Relaxed structures: Fm-3m Pt(111) on Fm-3m PbF2(111)

7 cells of Pt(111) on 3 of PbF2(111), with [2-31] along [1-21]; the film is strained by −2.0% and −2.0% in the plane and +2.8% along its normal. The learned potential PET-MAD placed the film on the substrate, for up to three pairs of terminations. DFT then relaxed up to 6 Å on each side of the interface, with the rest of the substrate held and the rest of the film rigid, and the same atoms of each slab alone.

The interface (F36Pb18Pt42), relaxed in r2SCAN+rVV10:
96
Lattice="0 7.2183 0 -6.2512 -3.6092 0 0 0 46.08" pbc="T T F"
F -4.169 0.006 6.771
F -0.001 0.006 6.771
F -2.085 3.616 6.771
Pb -4.174 -2.401 7.434
Pb -2.09 1.208 7.434
Pb -0.007 4.817 7.434
F -2.085 -1.197 8.361
F -4.168 2.412 8.361
F -0.001 2.412 8.361
F -4.166 -2.403 9.896
F -6.25 1.206 9.896
F -2.082 1.206 9.896
Pb -2.087 -1.2 10.821
Pb -4.171 2.409 10.821
Pb -0.003 2.409 10.821
F -4.168 0 11.691
F 0 0 11.691
F -2.084 3.609 11.691
F -2.084 -1.203 13.393
F -4.168 2.406 13.393
F 0 2.406 13.393
Pb -4.168 0 14.243
Pb 0 0 14.243
Pb -2.084 3.609 14.243
F -4.168 -2.406 15.094
F -2.084 1.203 15.094
F 0 4.812 15.094
F -4.168 0 16.795
F 0 0 16.795
F -2.084 3.609 16.795
Pb -4.168 -2.406 17.646
Pb -2.084 1.203 17.646
Pb 0 4.812 17.646
F -2.084 -1.203 18.497
F -4.168 2.406 18.497
F 0 2.406 18.497
F -4.168 -2.406 20.198
F -2.084 1.203 20.198
F 0 4.812 20.198
Pb -4.175 2.399 21.07
Pb -0.007 2.411 21.071
Pb -2.079 6.016 21.071
F -4.227 -0.06 21.963
F -6.174 3.59 21.965
F -2.114 3.686 21.968
F -2.119 -0.776 23.549
F -3.801 2.216 23.55
F -0.379 2.163 23.552
F -0.014 4.807 23.632
F -4.176 -2.408 23.927
Pb -4.252 -0.013 24.345
Pb -6.219 3.547 24.347
Pb -2.068 3.673 24.346
F -2.121 1.197 25.309
Pt -4.865 0.681 27.347
Pt -1.275 3.792 27.346
Pt -5.726 -1.895 27.38
Pt -3.075 -1.385 27.378
Pt -2.172 1.208 27.398
Pt -3.964 3.279 27.372
Pt -0.377 6.348 27.356
Pt -3.515 1.021 29.737
Pt -0.86 1.529 29.748
Pt -4.421 -1.56 29.782
Pt -6.205 0.496 29.76
Pt -5.315 3.077 29.771
Pt -2.634 3.602 29.768
Pt -1.737 6.165 29.763
Pt -5.794 -1.689 32.114
Pt -3.109 -1.169 32.118
Pt -4.886 0.89 32.104
Pt -2.216 1.411 32.104
Pt -3.999 3.471 32.12
Pt -1.317 3.99 32.113
Pt -0.427 6.563 32.118
Pt -4.536 -0.96 34.446
Pt -1.857 -0.445 34.446
Pt -3.643 1.618 34.446
Pt -0.964 2.133 34.446
Pt -5.429 3.68 34.446
Pt -2.75 4.196 34.446
Pt -0.071 4.711 34.446
Pt -6.025 -0.446 36.764
Pt -3.346 0.07 36.764
Pt -0.667 0.586 36.764
Pt -5.132 2.132 36.764
Pt -2.453 2.648 36.764
Pt -4.239 4.71 36.764
Pt -1.56 5.226 36.764
Pt -5.73 -1.991 39.122
Pt -3.051 -1.475 39.122
Pt -4.837 0.587 39.122
Pt -2.158 1.103 39.122
Pt -3.944 3.165 39.122
Pt -1.265 3.681 39.122
Pt -0.372 6.259 39.122

The strained slab of Fm-3m Pt(111) alone (Pt42), relaxed in r2SCAN+rVV10:
42
Lattice="0 7.2183 0 -6.2512 -3.6092 0 0 0 25.6" pbc="T T F"
Pt -5.712 -2.185 6.942
Pt -3.032 -1.67 6.941
Pt -4.818 0.393 6.942
Pt -2.139 0.908 6.942
Pt -3.925 2.971 6.941
Pt -1.247 3.486 6.942
Pt -0.353 6.064 6.942
Pt -4.438 -1.6 9.313
Pt -6.224 0.462 9.314
Pt -3.545 0.978 9.314
Pt -0.866 1.493 9.314
Pt -5.33 3.04 9.313
Pt -2.651 3.556 9.313
Pt -1.758 6.134 9.313
Pt -5.803 -1.721 11.658
Pt -3.124 -1.206 11.657
Pt -4.91 0.857 11.658
Pt -2.231 1.372 11.658
Pt -4.016 3.435 11.657
Pt -1.337 3.95 11.657
Pt -0.445 6.528 11.657
Pt -4.514 -1.19 14.006
Pt -1.835 -0.675 14.006
Pt -3.621 1.388 14.006
Pt -0.942 1.903 14.006
Pt -5.407 3.45 14.006
Pt -2.728 3.966 14.006
Pt -0.049 4.481 14.006
Pt -6.003 -0.676 16.324
Pt -3.324 -0.16 16.324
Pt -0.644 0.355 16.324
Pt -5.11 1.902 16.324
Pt -2.431 2.418 16.324
Pt -4.217 4.48 16.324
Pt -1.538 4.996 16.324
Pt -5.708 -2.221 18.683
Pt -3.029 -1.705 18.683
Pt -4.815 0.357 18.683
Pt -2.136 0.873 18.683
Pt -3.922 2.935 18.683
Pt -1.243 3.451 18.683
Pt -0.35 6.029 18.683
